Monoclinic Ag2In2STe2Se from first principles

Ag2In2STe2Se was built from Ag2In2STe3 (C2; itself a constructed crystal) by replacing 33.3% of the Te by Se in an ordered pattern.

How was it computed?
We optimised the atoms and lattice with plane-wave HSE06 in our DFT code, keeping the symmetry. For comparison we relaxed it with r2SCAN (our DFT code).

Computing times, on virtual CPUs of a shared AMD EPYC server
Method | k-points | One run
HSE06 (our DFT code) | 3×3×3 | 1.7 min on 1 CPU
r2SCAN (our DFT code) | 5×5×5 | 2.3 min on 1 CPU
rSCAN (GPAW) | 5×5×5 | not given
TM (VASP) | 5×5×5 | not given
DD-RSH-CAM (VASP) | 3×3×3 | not given
One run is the wall time to compute the 8-atom cell from scratch, at fixed geometry with those k-points, plus any analysis of its bands, orbitals and charges, which differs between methods. One run of DD-RSH-CAM (VASP) leaves out the run for its permittivity. Semilocal runs correct the energies, forces and stresses of HSE06 (our DFT code) for a coarse k-mesh, and a single run's time leaves them out.

Spin-orbit coupling is left out of the properties listed below, though the crystal holds Te. The formation energy's elemental references include the S8 molecule. The HSE06 k-mesh is coarse, which can put its gap about 0.05 eV off. A review of the runs doubts the formation energy, band gap and volume per atom from TM (VASP), as this method may have relaxed the cell to another structure than the given one.

Where are the atoms?
The crystal is monoclinic (C2). Its primitive cell in JSON:
{"lattice_angstrom": [[6.8128, -3.1869, -0.0391], [6.8128, 3.1869, -0.0391], [-2.7557, 0.0, 5.5719]], "species": ["S", "Ag", "Ag", "In", "In", "Se", "Te", "Te"], "fractional": [[0.7461, 0.2539, 0.5], [0.1185, 0.0952, 0.84], [0.9048, 0.8815, 0.16], [0.6441, 0.5915, 0.371], [0.4085, 0.3559, 0.629], [0.2871, 0.7129, 0.0], [0.0252, 0.4737, 0.24], [0.5263, 0.9748, 0.76]]}

What does the calculation predict?
Band gap (eV): HSE06 gives 1.08, r2SCAN gives 0.60
Formation energy (eV/atom): HSE06 gives −0.466, r2SCAN gives −0.450
Volume per atom (Å³): HSE06 gives 30.16, r2SCAN gives 29.92
Bulk modulus (GPa): HSE06 gives 43, r2SCAN gives 43

In HSE06 the gap is direct. Local-orbital vdW-DF2 in the program SIESTA disagrees on the band gap, giving 0.00 eV. LDA in the program GPAW disagrees on the band gap, giving 0.00 eV.

What is known of its stability?
At 0 K, PBEsol in our DFT code finds no imaginary vibration at the zone centre. Its HSE06 energy of mixing from Ag2In2STe3 and Ag2In2SSe3 in the C2 structure is +10 meV/atom.